Relaxed surfaces of MgF2 (P42/mnm)

Miller indices refer to the conventional cell with roughly a = 4.6 Å, c = 3.1 Å. A slab's termination, or an adsorbate's site, needn't be the most stable one. Unless it was free, the lattice is the bulk crystal's, which may come from another functional.

A (110) slab (28 F and 14 Mg atoms), relaxed in r2SCAN+rVV10 with the first 8 atoms held:
42
Lattice="3.0389 0 0 0 6.5137 0 0 0 36.4304" pbc="T T F"
F 0 0 16.243
F 0 3.257 16.931
Mg 0 0 18.215
F 1.519 1.285 18.215
Mg 1.519 3.257 18.215
F 1.519 5.229 18.215
F 0 3.257 19.5
F 0 0 20.187
F 0 0 7.13
Mg 1.519 0 8.261
F 1.519 2.028 8.34
F 1.519 4.486 8.34
Mg 0 3.257 8.545
F 0 0 9.68
F 0 3.257 10.458
Mg 0 0 11.643
F 1.519 1.292 11.691
F 1.519 5.222 11.691
Mg 1.519 3.257 11.756
F 0 3.257 13.013
F 0 0 13.649
Mg 1.519 0 14.94
F 1.519 1.972 14.961
Mg 0 3.257 14.975
F 1.519 4.541 14.961
Mg 1.519 0 21.491
F 1.519 1.972 21.469
Mg 0 3.257 21.455
F 1.519 4.541 21.469
F 0 0 22.781
F 0 3.257 23.418
F 1.519 1.292 24.739
Mg 1.519 3.257 24.675
F 1.519 5.222 24.739
Mg 0 0 24.787
F 0 3.257 25.973
F 0 0 26.751
Mg 0 3.257 27.886
F 1.519 2.028 28.091
F 1.519 4.486 28.091
Mg 1.519 0 28.169
F 0 0 29.3

A (211) slab (24 F and 12 Mg atoms), relaxed in r2SCAN+rVV10:
36
Lattice="5.518 0 0 2.1709 6.852 0 0 0 23.8777" pbc="T T F"
F 2.002 2.006 7.011
F 4.98 1.414 7.618
Mg 1.094 0.417 7.716
F 4.718 6.07 7.842
Mg 2.12 3.634 7.877
F 2.057 5.571 7.931
F 6.013 3.741 8.863
F 3.352 3.386 9.263
Mg 5.956 5.691 9.265
Mg 4.914 2.165 9.376
F 1.042 1.053 9.583
F 3.77 0.69 9.953
F 4.445 5.583 10.608
F 1.695 5.269 10.846
Mg 2.176 0.649 11.119
F 4.857 2.894 11.229
Mg 3.291 4.096 11.154
F 2.104 2.589 11.606
F 0.564 0.609 12.272
F 3.33 0.304 12.649
Mg 7.066 5.954 12.723
Mg 6.01 2.549 12.758
F 3.144 4.781 13.032
F 5.912 4.466 13.27
F 4.416 2.508 13.925
F 1.627 2.145 14.294
Mg 3.272 1.033 14.501
Mg 4.401 4.359 14.613
F 7.005 6.664 14.615
F 4.344 6.309 15.014
F 2.782 4.479 15.947
F 5.64 3.98 16.035
Mg 2.719 6.416 16
Mg 1.574 2.781 16.162
F 3.207 1.784 16.26
F 0.666 1.192 16.866

A (310) slab (32 F and 16 Mg atoms), relaxed in r2SCAN+rVV10 with the first 20 atoms held:
48
Lattice="3.0389 0 0 0 14.5651 0 0 0 27.6956" pbc="T T F"
F 1.519 1.764 11.53
F 0 13.991 11.797
Mg 0 2.913 12.104
Mg 1.519 10.196 12.104
F 0 6.401 12.412
F 1.519 4.062 12.679
F 1.519 11.96 12.986
F 0 9.621 13.253
Mg 1.519 5.826 13.561
Mg 0 13.109 13.561
F 0 2.031 13.868
F 1.519 14.258 14.135
F 1.519 7.59 14.443
F 0 5.252 14.71
Mg 1.519 1.457 15.017
Mg 0 8.739 15.017
F 0 12.227 15.325
F 1.519 9.888 15.592
F 1.519 3.22 15.899
F 0 0.882 16.166
F 1.519 0.486 7.01
Mg 0 1.386 7.742
F 0 4.993 8.081
F 1.519 2.612 8.243
F 1.519 10.678 8.493
Mg 1.519 4.412 9.056
Mg 0 11.583 9.193
F 0 0.566 9.51
F 1.519 12.836 9.697
F 1.519 6.254 9.998
F 0 3.851 10.369
Mg 1.519 0.006 10.639
Mg 0 7.226 10.677
F 0 10.755 10.963
F 1.519 8.457 11.113
Mg 0 4.369 16.471
Mg 1.519 11.576 16.561
F 0 7.891 16.792
F 1.519 5.492 17.071
F 1.519 13.415 17.471
F 0 11.117 17.632
Mg 0 14.548 17.848
Mg 1.519 7.236 17.964
F 0 3.444 18.228
F 1.519 1.007 18.656
F 0 6.962 19.079
Mg 1.519 2.833 19.451
F 0 2.652 20.558

A (320) slab (32 F and 16 Mg atoms), relaxed in r2SCAN+rVV10 with the first 21 atoms held:
48
Lattice="3.0389 0 0 0 16.6067 0 0 0 25.7815" pbc="T T F"
F 0 2.168 10.992
F 0 5.497 10.957
Mg 1.519 12.136 10.975
F 1.519 14.07 11.361
Mg 0 15.329 11.613
F 1.519 16.589 11.865
F 0 11.884 12.234
Mg 1.519 1.916 12.252
F 0 8.555 12.27
F 1.519 3.85 12.639
Mg 0 5.11 12.891
F 1.519 6.369 13.143
F 0 1.664 13.512
Mg 1.519 8.303 13.529
F 0 14.943 13.547
F 1.519 10.237 13.916
Mg 0 11.497 14.168
F 1.519 12.757 14.42
F 0 4.723 14.825
F 0 8.051 14.789
Mg 1.519 14.691 14.807
F 0 15.862 7.236
F 0 5.935 8.446
Mg 1.519 15.979 8.353
F 1.519 1.372 8.605
Mg 0 2.555 9.118
F 1.519 3.762 9.208
Mg 1.519 5.78 9.573
F 0 15.805 9.696
F 0 12.356 9.795
F 1.519 7.762 9.954
Mg 0 8.943 10.401
F 1.519 10.154 10.508
F 1.519 0.043 15.293
Mg 0 1.315 15.403
F 1.519 2.462 15.793
F 0 14.506 16.049
F 0 11.077 16.096
Mg 1.519 4.47 16.225
F 1.519 6.452 16.599
Mg 0 7.714 16.677
F 1.519 8.86 17.087
F 0 4.207 17.322
Mg 1.519 10.87 17.502
F 1.519 12.839 17.793
Mg 0 14.138 17.968
F 1.519 15.215 18.419
F 0 10.611 18.61
